Relaxed structures from a DFT study of these cases:
- a 2-atom Cu cluster on bare InP(110)
- a single Cu adatom on bare InP(110)
- a 3-atom Cu cluster on bare InP(110)
- a 4-atom Cu cluster on bare InP(110)
- a 5-atom Cu cluster on bare InP(110)
- a 6-atom Cu cluster on bare InP(110)

They can include metastable forms and reference structures, such as a clean host or a free molecule. Learned potentials proposed many of the starting structures, and made any amorphous part.

A slab (Cu4In30P30), relaxed in PBEsol with the first 24 atoms held:
64
Lattice="12.4857 0 0 0 11.7716 0 0 0 27.3" pbc="T T F"
P 2.081 1.657 2.001
P 6.243 1.657 2.001
P 10.405 1.657 2.001
P 2.081 7.543 2.001
P 6.243 7.543 2.001
P 10.405 7.543 2.001
In 0 0.414 2.651
In 4.162 0.414 2.651
In 8.324 0.414 2.651
In 0 6.3 2.651
In 4.162 6.3 2.651
In 8.324 6.3 2.651
In 2.081 2.927 4.232
In 6.243 2.927 4.232
In 10.405 2.927 4.232
In 2.081 8.813 4.232
In 6.243 8.813 4.232
In 10.405 8.813 4.232
P 0 4.406 4.312
P 4.162 4.406 4.312
P 8.324 4.406 4.312
P 0 10.292 4.312
P 4.162 10.292 4.312
P 8.324 10.292 4.312
In 4.159 5.961 6.341
P 2.094 1.471 6.367
P 6.267 1.463 6.368
P 10.417 1.474 6.367
In 8.314 5.912 6.384
In 12.456 5.94 6.374
P 2.065 7.412 6.38
P 6.255 7.434 6.404
P 10.366 7.432 6.41
In 8.352 11.736 6.429
In 0.012 11.752 6.391
In 4.173 11.756 6.393
In 2.034 2.972 8.442
In 6.191 3.015 8.389
In 10.433 2.992 8.421
P 0.002 4.478 8.419
P 4.128 4.458 8.363
P 0.005 10.172 8.423
P 8.321 4.417 8.459
P 4.17 10.238 8.466
In 2.11 8.676 8.618
In 6.312 8.821 8.59
P 8.36 10.391 8.621
In 10.418 8.709 8.675
In 12.303 0.286 10.022
In 4.127 0.391 10.047
In 8.062 0.652 10.193
In 8.438 6.283 10.173
In 4.387 6.115 10.284
P 1.936 1.497 10.627
P 10.357 1.709 10.712
In 0.096 5.787 10.66
P 5.907 1.995 10.774
P 6.368 7.545 10.794
P 10.555 7.389 10.867
P 2.122 7.519 10.862
Cu 11.698 3.375 11.271
Cu 4.034 3.576 11.278
Cu 1.588 3.464 11.498
Cu 2.501 5.534 11.791

A slab (Cu4In30P30), relaxed in rev-vdW-DF2 with the first 24 atoms held:
64
Lattice="12.4857 0 0 0 11.7716 0 0 0 27.3" pbc="T T F"
P 2.081 1.657 2.001
P 6.243 1.657 2.001
P 10.405 1.657 2.001
P 2.081 7.543 2.001
P 6.243 7.543 2.001
P 10.405 7.543 2.001
In 0 0.414 2.651
In 4.162 0.414 2.651
In 8.324 0.414 2.651
In 0 6.3 2.651
In 4.162 6.3 2.651
In 8.324 6.3 2.651
In 2.081 2.927 4.232
In 6.243 2.927 4.232
In 10.405 2.927 4.232
In 2.081 8.813 4.232
In 6.243 8.813 4.232
In 10.405 8.813 4.232
P 0 4.406 4.312
P 4.162 4.406 4.312
P 8.324 4.406 4.312
P 0 10.292 4.312
P 4.162 10.292 4.312
P 8.324 10.292 4.312
P 2.091 1.48 6.4
P 6.262 1.478 6.411
P 10.414 1.488 6.407
In 4.161 5.938 6.386
In 8.316 5.892 6.427
In 12.461 5.918 6.42
P 2.068 7.414 6.413
P 6.257 7.433 6.434
P 10.37 7.43 6.441
In 0.007 11.745 6.426
In 4.171 11.745 6.432
In 8.347 11.73 6.467
P 4.121 4.468 8.449
In 2.031 2.954 8.516
In 6.186 2.998 8.487
In 10.443 2.984 8.505
P 8.32 4.423 8.544
P 0.009 4.497 8.517
P 0.009 10.17 8.481
P 4.166 10.23 8.528
In 2.106 8.644 8.694
In 10.42 8.686 8.738
In 6.311 8.798 8.656
P 8.366 10.38 8.675
In 12.316 0.241 10.16
In 4.147 0.348 10.186
In 8.085 0.589 10.347
In 8.426 6.274 10.317
In 4.372 6.103 10.419
P 1.95 1.49 10.737
P 10.374 1.714 10.827
In 0.08 5.789 10.805
P 5.94 1.973 10.905
P 6.35 7.575 10.917
P 10.547 7.431 10.993
P 2.109 7.559 10.997
Cu 11.659 3.398 11.572
Cu 4.093 3.614 11.607
Cu 1.597 3.456 11.696
Cu 2.495 5.567 11.997

A slab (Cu4In30P30), relaxed in PBEsol with the first 24 atoms held:
64
Lattice="12.4857 0 0 0 11.7716 0 0 0 27.3" pbc="T T F"
P 2.081 1.657 2.001
P 6.243 1.657 2.001
P 10.405 1.657 2.001
P 2.081 7.543 2.001
P 6.243 7.543 2.001
P 10.405 7.543 2.001
In 0 0.414 2.651
In 4.162 0.414 2.651
In 8.324 0.414 2.651
In 0 6.3 2.651
In 4.162 6.3 2.651
In 8.324 6.3 2.651
In 2.081 2.927 4.232
In 6.243 2.927 4.232
In 10.405 2.927 4.232
In 2.081 8.813 4.232
In 6.243 8.813 4.232
In 10.405 8.813 4.232
P 0 4.406 4.312
P 4.162 4.406 4.312
P 8.324 4.406 4.312
P 0 10.292 4.312
P 4.162 10.292 4.312
P 8.324 10.292 4.312
In 0.031 0.078 6.344
In 8.293 0.079 6.344
P 10.405 7.292 6.319
In 4.161 0.029 6.398
P 10.405 1.53 6.375
P 2.11 1.567 6.425
P 6.213 1.565 6.424
In 4.162 5.837 6.446
In 0.032 5.852 6.399
In 8.292 5.852 6.398
P 2.094 7.365 6.382
P 6.23 7.365 6.382
In 10.402 8.801 8.336
In 2.026 8.899 8.431
In 6.296 8.902 8.428
P 8.382 10.398 8.394
P 12.426 10.397 8.395
P 8.331 4.347 8.481
P 12.478 4.353 8.486
P 4.16 10.318 8.49
In 10.406 2.832 8.607
P 4.163 4.441 8.63
In 2.067 2.845 8.695
In 6.256 2.839 8.695
Cu 10.406 11.581 9.043
In 8.329 6.27 10.073
In 12.473 6.277 10.081
In 4.161 0.401 10.241
In 4.168 6.464 10.207
P 10.402 1.401 10.702
P 1.953 7.692 10.749
P 6.379 7.7 10.748
P 10.397 7.66 10.719
In 8.271 11.639 10.822
In 0.052 11.652 10.818
P 2.025 1.531 10.883
P 6.3 1.526 10.883
Cu 0.266 9.134 11.242
Cu 8.097 9.119 11.251
Cu 10.422 9.867 11.278

A slab (Cu4In30P30), relaxed in rev-vdW-DF2 with the first 24 atoms held:
64
Lattice="12.4857 0 0 0 11.7716 0 0 0 27.3" pbc="T T F"
P 2.081 1.657 2.001
P 6.243 1.657 2.001
P 10.405 1.657 2.001
P 2.081 7.543 2.001
P 6.243 7.543 2.001
P 10.405 7.543 2.001
In 0 0.414 2.651
In 4.162 0.414 2.651
In 8.324 0.414 2.651
In 0 6.3 2.651
In 4.162 6.3 2.651
In 8.324 6.3 2.651
In 2.081 2.927 4.232
In 6.243 2.927 4.232
In 10.405 2.927 4.232
In 2.081 8.813 4.232
In 6.243 8.813 4.232
In 10.405 8.813 4.232
P 0 4.406 4.312
P 4.162 4.406 4.312
P 8.324 4.406 4.312
P 0 10.292 4.312
P 4.162 10.292 4.312
P 8.324 10.292 4.312
In 0.023 0.047 6.399
In 4.161 0.009 6.441
In 8.301 0.047 6.399
P 10.405 1.532 6.401
In 0.035 5.848 6.43
In 8.289 5.849 6.429
P 10.405 7.302 6.35
P 2.095 7.385 6.426
P 6.23 7.386 6.426
P 2.105 1.558 6.452
P 6.218 1.557 6.451
In 4.162 5.833 6.487
In 10.403 8.783 8.415
P 8.326 4.338 8.522
P 12.484 4.345 8.529
In 2.022 8.898 8.522
In 6.303 8.901 8.521
P 8.393 10.414 8.506
P 12.417 10.412 8.506
P 4.161 10.335 8.58
In 10.407 2.815 8.671
P 4.164 4.427 8.685
In 2.065 2.814 8.756
In 6.26 2.807 8.755
Cu 10.41 11.601 9.231
In 8.315 6.224 10.186
In 12.484 6.232 10.197
In 4.163 0.4 10.395
In 4.17 6.398 10.36
P 10.394 7.603 10.808
P 10.403 1.484 10.855
P 1.958 7.681 10.86
P 6.376 7.691 10.863
P 2.02 1.577 11.011
P 6.309 1.571 11.011
In 0.041 11.672 11.007
In 8.288 11.658 11.011
Cu 10.438 9.79 11.508
Cu 0.373 9.184 11.58
Cu 8.023 9.158 11.569

A slab (Cu5In30P30, net moment 1 μB), relaxed in r2SCAN+rVV10 with the first 24 atoms held:
65
Lattice="12.4857 0 0 0 11.7716 0 0 0 27.3" pbc="T T F"
P 2.081 1.657 2.001
P 6.243 1.657 2.001
P 10.405 1.657 2.001
P 2.081 7.543 2.001
P 6.243 7.543 2.001
P 10.405 7.543 2.001
In 0 0.414 2.651
In 4.162 0.414 2.651
In 8.324 0.414 2.651
In 0 6.3 2.651
In 4.162 6.3 2.651
In 8.324 6.3 2.651
In 2.081 2.927 4.232
In 6.243 2.927 4.232
In 10.405 2.927 4.232
In 2.081 8.813 4.232
In 6.243 8.813 4.232
In 10.405 8.813 4.232
P 0 4.406 4.312
P 4.162 4.406 4.312
P 8.324 4.406 4.312
P 0 10.292 4.312
P 4.162 10.292 4.312
P 8.324 10.292 4.312
In 0.003 0.008 6.387
P 2.094 1.489 6.378
P 6.246 1.494 6.387
P 10.399 1.49 6.38
In 0.006 5.914 6.38
In 4.18 5.899 6.389
In 8.317 5.895 6.391
P 2.092 7.401 6.402
P 6.249 7.408 6.399
P 10.404 7.398 6.399
In 4.177 11.766 6.407
In 8.314 11.767 6.409
P 0.003 4.367 8.421
P 4.212 4.363 8.438
P 8.279 4.358 8.441
In 2.118 2.904 8.512
In 10.376 2.902 8.517
In 6.246 8.85 8.54
In 2.073 8.876 8.525
In 10.416 8.875 8.52
P 4.165 10.326 8.503
P 8.326 10.325 8.503
P 0.002 10.374 8.488
In 6.243 2.778 8.615
In 0.004 6.189 10.121
In 4.282 6.218 10.102
In 8.212 6.219 10.1
In 12.482 0.458 10.279
In 4.16 0.227 10.44
In 8.323 0.216 10.452
P 2.127 7.382 10.686
P 10.367 7.385 10.682
P 2.106 1.88 10.832
P 10.373 1.882 10.84
P 6.247 7.576 10.805
P 6.243 1.587 10.868
Cu 2.089 9.333 11.661
Cu 10.394 9.335 11.659
Cu 2.012 11.635 11.821
Cu 10.475 11.635 11.824
Cu 0.001 10.364 12.203

A slab (Cu5In30P30, net moment 1 μB), relaxed in r2SCAN+rVV10 with the first 24 atoms held:
65
Lattice="12.4857 0 0 0 11.7716 0 0 0 27.3" pbc="T T F"
P 2.081 1.657 2.001
P 6.243 1.657 2.001
P 10.405 1.657 2.001
P 2.081 7.543 2.001
P 6.243 7.543 2.001
P 10.405 7.543 2.001
In 0 0.414 2.651
In 4.162 0.414 2.651
In 8.324 0.414 2.651
In 0 6.3 2.651
In 4.162 6.3 2.651
In 8.324 6.3 2.651
In 2.081 2.927 4.232
In 6.243 2.927 4.232
In 10.405 2.927 4.232
In 2.081 8.813 4.232
In 6.243 8.813 4.232
In 10.405 8.813 4.232
P 0 4.406 4.312
P 4.162 4.406 4.312
P 8.324 4.406 4.312
P 0 10.292 4.312
P 4.162 10.292 4.312
P 8.324 10.292 4.312
In 0.006 0.073 6.347
P 10.426 7.312 6.337
In 4.155 0.006 6.401
In 8.292 0.046 6.382
P 2.098 1.536 6.404
P 6.21 1.531 6.414
P 10.392 1.535 6.388
In 0.045 5.854 6.408
In 8.313 5.859 6.396
P 2.118 7.357 6.393
P 6.25 7.369 6.38
In 4.193 5.825 6.474
In 10.343 8.738 8.428
P 12.422 10.336 8.369
P 8.353 10.353 8.442
P 8.298 4.322 8.454
P 0.046 4.377 8.513
In 2.042 8.83 8.485
In 6.24 8.832 8.48
P 4.149 10.304 8.496
In 2.183 2.911 8.592
In 10.43 2.902 8.584
P 4.202 4.491 8.65
In 6.228 2.83 8.663
Cu 10.379 11.537 9.075
In 8.098 6.181 10.094
In 12.469 6.288 10.125
In 4.293 0.386 10.231
In 0.384 0.029 10.475
P 10.443 1.449 10.672
P 10.25 7.367 10.661
P 6.133 7.563 10.731
P 2.223 1.656 10.822
In 3.857 6.137 10.776
P 6.391 1.538 10.887
P 1.718 7.902 10.864
In 8.273 11.559 10.878
Cu 7.494 9.144 11.443
Cu 12.4 9.366 11.47
Cu 9.889 9.34 11.552
Cu 10.861 11.381 11.882

A slab (Cu5In30P30, net moment 1 μB), relaxed in r2SCAN+rVV10 with the first 24 atoms held:
65
Lattice="12.4857 0 0 0 11.7716 0 0 0 27.3" pbc="T T F"
P 2.081 1.657 2.001
P 6.243 1.657 2.001
P 10.405 1.657 2.001
P 2.081 7.543 2.001
P 6.243 7.543 2.001
P 10.405 7.543 2.001
In 0 0.414 2.651
In 4.162 0.414 2.651
In 8.324 0.414 2.651
In 0 6.3 2.651
In 4.162 6.3 2.651
In 8.324 6.3 2.651
In 2.081 2.927 4.232
In 6.243 2.927 4.232
In 10.405 2.927 4.232
In 2.081 8.813 4.232
In 6.243 8.813 4.232
In 10.405 8.813 4.232
P 0 4.406 4.312
P 4.162 4.406 4.312
P 8.324 4.406 4.312
P 0 10.292 4.312
P 4.162 10.292 4.312
P 8.324 10.292 4.312
P 2.096 1.448 6.341
P 6.272 1.437 6.342
In 8.322 5.96 6.346
P 10.453 1.483 6.391
In 4.093 5.911 6.41
In 12.461 5.903 6.396
P 2.036 7.422 6.423
P 6.208 7.406 6.397
P 10.407 7.434 6.407
In 4.181 11.737 6.401
In 8.382 11.755 6.402
In 0.022 11.698 6.471
In 1.972 2.875 8.414
In 6.204 2.874 8.435
P 8.251 4.472 8.376
In 10.339 2.97 8.475
P 12.456 4.433 8.49
P 4.19 4.452 8.52
P 4.154 10.216 8.46
P 8.396 10.294 8.509
In 6.3 8.827 8.563
In 10.52 8.806 8.601
P 0.052 10.386 8.65
In 2.078 8.731 8.671
Cu 6.087 5.827 8.971
In 3.939 0.296 10.108
In 8.314 0.424 10.141
In 0.163 6.276 10.239
In 8.712 5.924 10.477
Cu 3.486 3.421 10.564
P 6.386 7.389 10.65
In 12.217 0.315 10.74
P 6.088 1.5 10.672
P 2.017 1.722 10.764
P 10.572 7.541 10.815
P 10.053 2.04 10.859
P 2.233 7.472 10.914
In 4.218 5.85 11.04
Cu 8.258 3.507 11.478
Cu 5.726 3.481 11.556
Cu 6.714 5.515 11.906

A slab (Cu5In30P30, net moment 1 μB), relaxed in r2SCAN+rVV10 with the first 24 atoms held:
65
Lattice="12.4857 0 0 0 11.7716 0 0 0 27.3" pbc="T T F"
P 2.081 1.657 2.001
P 6.243 1.657 2.001
P 10.405 1.657 2.001
P 2.081 7.543 2.001
P 6.243 7.543 2.001
P 10.405 7.543 2.001
In 0 0.414 2.651
In 4.162 0.414 2.651
In 8.324 0.414 2.651
In 0 6.3 2.651
In 4.162 6.3 2.651
In 8.324 6.3 2.651
In 2.081 2.927 4.232
In 6.243 2.927 4.232
In 10.405 2.927 4.232
In 2.081 8.813 4.232
In 6.243 8.813 4.232
In 10.405 8.813 4.232
P 0 4.406 4.312
P 4.162 4.406 4.312
P 8.324 4.406 4.312
P 0 10.292 4.312
P 4.162 10.292 4.312
P 8.324 10.292 4.312
P 6.229 1.35 6.259
In 4.149 5.973 6.337
P 2.057 1.465 6.357
P 10.404 1.468 6.393
In 0.008 5.911 6.413
In 8.378 5.938 6.38
P 2.068 7.447 6.412
P 6.262 7.421 6.396
P 10.436 7.448 6.437
In 8.342 11.711 6.423
In -0.001 11.707 6.456
In 4.107 11.694 6.464
In 6.232 2.816 8.281
P 4.246 4.435 8.313
In 2.155 2.945 8.441
In 10.428 3.002 8.43
P 8.22 4.469 8.444
P 0.043 4.451 8.52
P 8.282 10.263 8.549
In 2.165 8.8 8.62
In 6.143 8.81 8.581
P -0.001 10.294 8.632
In 10.36 8.752 8.692
P 4.155 10.44 8.702
Cu 6.272 5.699 9.051
Cu 4.189 0.47 10.087
In 8.333 0.406 10.183
In 0.06 0.58 10.159
In 12.423 6.311 10.283
P 2.318 1.608 10.617
P 6.117 1.603 10.584
Cu 8.819 3.417 10.585
P 2.229 7.272 10.733
P 6.091 7.29 10.693
P 10.357 1.747 10.826
In 4.096 5.434 10.782
P 10.325 7.491 10.919
In 8.289 5.884 11.045
Cu 4.183 2.811 11.159
Cu 6.507 3.759 11.269
In 4.128 9.254 11.701

A slab (Cu5In30P30, net moment 1 μB), relaxed in PBEsol with the first 24 atoms held:
65
Lattice="12.4857 0 0 0 11.7716 0 0 0 27.3" pbc="T T F"
P 2.081 1.657 2.001
P 6.243 1.657 2.001
P 10.405 1.657 2.001
P 2.081 7.543 2.001
P 6.243 7.543 2.001
P 10.405 7.543 2.001
In 0 0.414 2.651
In 4.162 0.414 2.651
In 8.324 0.414 2.651
In 0 6.3 2.651
In 4.162 6.3 2.651
In 8.324 6.3 2.651
In 2.081 2.927 4.232
In 6.243 2.927 4.232
In 10.405 2.927 4.232
In 2.081 8.813 4.232
In 6.243 8.813 4.232
In 10.405 8.813 4.232
P 0 4.406 4.312
P 4.162 4.406 4.312
P 8.324 4.406 4.312
P 0 10.292 4.312
P 4.162 10.292 4.312
P 8.324 10.292 4.312
In 0 0.007 6.381
In 4.174 0.002 6.395
In 8.311 0.002 6.395
P 2.088 1.488 6.37
P 6.243 1.496 6.379
P 10.397 1.488 6.369
In 0 5.924 6.37
In 4.167 5.909 6.377
In 8.318 5.911 6.376
P 2.084 7.412 6.402
P 6.242 7.407 6.388
P 10.402 7.412 6.402
P 0.001 4.364 8.405
P 4.206 4.362 8.416
P 8.281 4.363 8.415
In 2.113 2.905 8.497
In 10.374 2.906 8.494
In 2.071 8.881 8.531
In 6.244 8.852 8.517
In 10.417 8.882 8.532
P 4.166 10.326 8.483
P 8.322 10.325 8.482
P 0.002 10.381 8.484
In 6.244 2.795 8.59
In 0 6.203 10.086
In 4.285 6.232 10.058
In 8.201 6.233 10.058
In 0.002 0.492 10.24
In 4.177 0.253 10.383
In 8.313 0.253 10.381
P 2.128 7.373 10.678
P 10.358 7.373 10.679
P 6.245 1.612 10.846
P 2.129 1.887 10.824
P 10.361 1.886 10.819
P 6.243 7.589 10.78
Cu 2.062 9.327 11.612
Cu 10.426 9.329 11.611
Cu 2.019 11.628 11.753
Cu 10.471 11.629 11.754
Cu 0.002 10.392 12.16

A slab (Cu5In30P30, net moment 1 μB), relaxed in rev-vdW-DF2 with the first 24 atoms held:
65
Lattice="12.4857 0 0 0 11.7716 0 0 0 27.3" pbc="T T F"
P 2.081 1.657 2.001
P 6.243 1.657 2.001
P 10.405 1.657 2.001
P 2.081 7.543 2.001
P 6.243 7.543 2.001
P 10.405 7.543 2.001
In 0 0.414 2.651
In 4.162 0.414 2.651
In 8.324 0.414 2.651
In 0 6.3 2.651
In 4.162 6.3 2.651
In 8.324 6.3 2.651
In 2.081 2.927 4.232
In 6.243 2.927 4.232
In 10.405 2.927 4.232
In 2.081 8.813 4.232
In 6.243 8.813 4.232
In 10.405 8.813 4.232
P 0 4.406 4.312
P 4.162 4.406 4.312
P 8.324 4.406 4.312
P 0 10.292 4.312
P 4.162 10.292 4.312
P 8.324 10.292 4.312
P 2.087 1.488 6.404
P 6.243 1.496 6.411
P 10.398 1.488 6.404
In 0 5.909 6.411
In 4.17 5.899 6.416
In 8.316 5.899 6.416
P 2.084 7.416 6.434
P 6.243 7.42 6.429
P 10.402 7.416 6.434
In 0 11.755 6.43
In 4.173 11.753 6.438
In 8.312 11.753 6.438
P 0 4.363 8.476
P 4.205 4.361 8.481
P 8.281 4.362 8.482
In 2.112 2.879 8.571
In 10.373 2.879 8.571
In 6.243 8.834 8.607
In 2.072 8.857 8.602
In 10.413 8.857 8.602
P 4.164 10.334 8.569
P 8.322 10.335 8.57
P 0 10.38 8.576
In 6.243 2.774 8.655
In 4.284 6.193 10.2
In 8.198 6.195 10.201
In 12.484 6.156 10.244
In 0.001 0.467 10.387
In 4.184 0.239 10.527
In 8.305 0.24 10.528
P 2.129 7.389 10.793
P 10.354 7.39 10.794
P 2.12 1.904 10.945
P 10.368 1.905 10.944
P 6.24 7.592 10.917
P 6.244 1.653 10.968
Cu 2.083 9.309 11.868
Cu 10.404 9.312 11.867
Cu 2.041 11.643 11.97
Cu 10.449 11.645 11.971
Cu 0.001 10.41 12.433

A slab (Cu5In30P30, net moment 1 μB), relaxed in PBEsol with the first 24 atoms held:
65
Lattice="12.4857 0 0 0 11.7716 0 0 0 27.3" pbc="T T F"
P 2.081 1.657 2.001
P 6.243 1.657 2.001
P 10.405 1.657 2.001
P 2.081 7.543 2.001
P 6.243 7.543 2.001
P 10.405 7.543 2.001
In 0 0.414 2.651
In 4.162 0.414 2.651
In 8.324 0.414 2.651
In 0 6.3 2.651
In 4.162 6.3 2.651
In 8.324 6.3 2.651
In 2.081 2.927 4.232
In 6.243 2.927 4.232
In 10.405 2.927 4.232
In 2.081 8.813 4.232
In 6.243 8.813 4.232
In 10.405 8.813 4.232
P 0 4.406 4.312
P 4.162 4.406 4.312
P 8.324 4.406 4.312
P 0 10.292 4.312
P 4.162 10.292 4.312
P 8.324 10.292 4.312
In 0 0.078 6.34
P 10.422 7.321 6.339
In 4.151 0.013 6.391
In 8.289 0.049 6.374
P 2.091 1.538 6.399
P 6.207 1.531 6.404
P 10.385 1.536 6.383
In 0.041 5.866 6.399
In 8.31 5.872 6.388
P 2.118 7.356 6.38
P 6.243 7.371 6.37
In 4.193 5.827 6.464
P 8.29 4.33 8.438
In 10.336 8.735 8.442
P 12.414 10.333 8.361
P 8.35 10.354 8.434
P 0.053 4.38 8.494
In 2.036 8.835 8.459
In 6.237 8.828 8.471
P 4.147 10.301 8.474
In 6.226 2.828 8.648
In 2.19 2.919 8.576
In 10.428 2.928 8.554
P 4.207 4.492 8.64
Cu 10.383 11.559 9.001
In 8.078 6.201 10.065
In 12.457 6.306 10.089
In 4.299 0.391 10.186
In 0.389 0.065 10.419
P 10.44 1.448 10.619
In 3.814 6.185 10.713
P 10.234 7.361 10.67
P 6.113 7.567 10.727
P 2.237 1.67 10.804
P 1.679 7.942 10.844
In 8.284 11.567 10.833
P 6.397 1.533 10.87
Cu 7.515 9.137 11.325
Cu 12.37 9.373 11.355
Cu 9.891 9.364 11.476
Cu 10.865 11.398 11.826

A slab (Cu5In30P30, net moment 1 μB), relaxed in rev-vdW-DF2 with the first 24 atoms held:
65
Lattice="12.4857 0 0 0 11.7716 0 0 0 27.3" pbc="T T F"
P 2.081 1.657 2.001
P 6.243 1.657 2.001
P 10.405 1.657 2.001
P 2.081 7.543 2.001
P 6.243 7.543 2.001
P 10.405 7.543 2.001
In 0 0.414 2.651
In 4.162 0.414 2.651
In 8.324 0.414 2.651
In 0 6.3 2.651
In 4.162 6.3 2.651
In 8.324 6.3 2.651
In 2.081 2.927 4.232
In 6.243 2.927 4.232
In 10.405 2.927 4.232
In 2.081 8.813 4.232
In 6.243 8.813 4.232
In 10.405 8.813 4.232
P 0 4.406 4.312
P 4.162 4.406 4.312
P 8.324 4.406 4.312
P 0 10.292 4.312
P 4.162 10.292 4.312
P 8.324 10.292 4.312
In 8.294 0.025 6.422
In 0 0.057 6.383
P 2.093 1.539 6.431
P 6.21 1.528 6.435
P 10.388 1.538 6.415
In 0.037 5.856 6.437
In 8.31 5.861 6.423
P 10.419 7.332 6.373
P 2.112 7.374 6.428
P 6.244 7.384 6.411
In 4.152 11.767 6.431
In 4.188 5.823 6.502
P 12.403 10.346 8.449
P 8.295 4.317 8.493
In 10.326 8.725 8.514
P 8.35 10.376 8.539
In 2.196 2.907 8.636
In 10.432 2.888 8.641
P 0.052 4.373 8.555
In 2.032 8.823 8.562
In 6.24 8.821 8.552
P 4.144 10.314 8.561
In 6.223 2.809 8.708
P 4.214 4.498 8.701
Cu 10.37 11.611 9.179
In 8.082 6.15 10.19
In 12.477 6.268 10.224
In 4.293 0.39 10.331
In 0.384 0.076 10.547
P 10.432 1.508 10.816
P 10.24 7.349 10.764
P 6.132 7.581 10.846
P 2.228 1.713 10.925
In 3.853 6.107 10.898
P 6.392 1.584 10.997
P 1.718 7.92 10.979
In 8.266 11.574 11.008
Cu 7.488 9.155 11.622
Cu 12.454 9.398 11.63
Cu 9.917 9.335 11.693
Cu 10.884 11.409 12.03

A slab (Cu6In30P30), relaxed in r2SCAN+rVV10 with the first 24 atoms held:
66
Lattice="12.4857 0 0 0 11.7716 0 0 0 27.3" pbc="T T F"
P 2.081 1.657 2.001
P 6.243 1.657 2.001
P 10.405 1.657 2.001
P 2.081 7.543 2.001
P 6.243 7.543 2.001
P 10.405 7.543 2.001
In 0 0.414 2.651
In 4.162 0.414 2.651
In 8.324 0.414 2.651
In 0 6.3 2.651
In 4.162 6.3 2.651
In 8.324 6.3 2.651
In 2.081 2.927 4.232
In 6.243 2.927 4.232
In 10.405 2.927 4.232
In 2.081 8.813 4.232
In 6.243 8.813 4.232
In 10.405 8.813 4.232
P 0 4.406 4.312
P 4.162 4.406 4.312
P 8.324 4.406 4.312
P 0 10.292 4.312
P 4.162 10.292 4.312
P 8.324 10.292 4.312
In 8.355 0.004 6.393
P 2.103 1.492 6.38
P 6.27 1.502 6.401
P 10.431 1.505 6.399
In 4.142 5.884 6.41
In 8.299 5.893 6.404
In 12.478 5.914 6.377
P 2.082 7.393 6.387
P 6.21 7.398 6.4
P 10.385 7.383 6.375
In 0.023 11.764 6.394
In 4.185 11.77 6.406
In 2.034 3.014 8.44
P 12.464 4.482 8.447
P 0.057 10.193 8.426
P 8.347 10.208 8.425
In 6.245 2.989 8.508
In 10.389 2.992 8.508
P 4.157 4.435 8.501
P 8.321 4.483 8.506
P 4.104 10.333 8.529
In 2.134 8.658 8.628
In 10.465 8.7 8.574
In 6.203 8.815 8.551
In 8.17 0.251 10.114
In 12.459 0.275 10.068
In 3.933 0.472 10.188
In 8.455 6.279 10.367
In 0.205 6.013 10.537
In 4.283 6.055 10.493
P 10.317 1.43 10.642
P 6.128 1.576 10.731
P 1.822 1.815 10.771
P 6.351 7.739 10.845
P 2.225 7.476 10.87
P 10.598 7.624 10.868
Cu 0.313 3.528 11.424
Cu 6.169 3.509 11.74
Cu 10.42 3.27 11.759
Cu 10.53 5.527 11.823
Cu 6.36 5.782 11.932
Cu 8.344 4.443 12.268

A slab (Cu6In30P30), relaxed in r2SCAN+rVV10 with the first 24 atoms held:
66
Lattice="12.4857 0 0 0 11.7716 0 0 0 27.3" pbc="T T F"
P 2.081 1.657 2.001
P 6.243 1.657 2.001
P 10.405 1.657 2.001
P 2.081 7.543 2.001
P 6.243 7.543 2.001
P 10.405 7.543 2.001
In 0 0.414 2.651
In 4.162 0.414 2.651
In 8.324 0.414 2.651
In 0 6.3 2.651
In 4.162 6.3 2.651
In 8.324 6.3 2.651
In 2.081 2.927 4.232
In 6.243 2.927 4.232
In 10.405 2.927 4.232
In 2.081 8.813 4.232
In 6.243 8.813 4.232
In 10.405 8.813 4.232
P 0 4.406 4.312
P 4.162 4.406 4.312
P 8.324 4.406 4.312
P 0 10.292 4.312
P 4.162 10.292 4.312
P 8.324 10.292 4.312
In 8.342 0.006 6.39
P 2.101 1.495 6.38
P 6.253 1.492 6.397
P 10.427 1.489 6.389
In 0.005 5.917 6.384
In 4.147 5.89 6.415
In 8.303 5.901 6.392
P 2.086 7.401 6.398
P 6.222 7.407 6.401
P 10.392 7.386 6.374
In 0.032 11.76 6.395
In 4.166 11.755 6.411
P 12.475 4.479 8.446
P 0.065 10.201 8.436
In 2.05 3.006 8.451
In 6.246 2.99 8.492
In 10.411 3.005 8.464
P 4.163 4.436 8.504
P 8.325 4.479 8.482
In 6.213 8.833 8.547
In 10.448 8.759 8.536
P 4.074 10.27 8.509
P 8.346 10.271 8.465
In 2.088 8.582 8.697
In 12.457 0.297 10.068
In 8.297 0.354 10.139
In 4.051 0.39 10.161
In 8.413 6.326 10.286
In 4.253 6.025 10.531
P 6.181 1.58 10.722
P 10.41 1.601 10.704
P 1.944 1.697 10.734
In 0.062 5.831 10.671
P 6.298 7.742 10.83
P 10.596 7.658 10.809
P 2.123 7.347 10.915
Cu 0.616 3.371 11.434
Cu 10.691 3.575 11.642
Cu 6.099 3.524 11.701
Cu 6.383 5.781 11.915
Cu 10.276 5.8 12
Cu 8.342 4.367 12.142
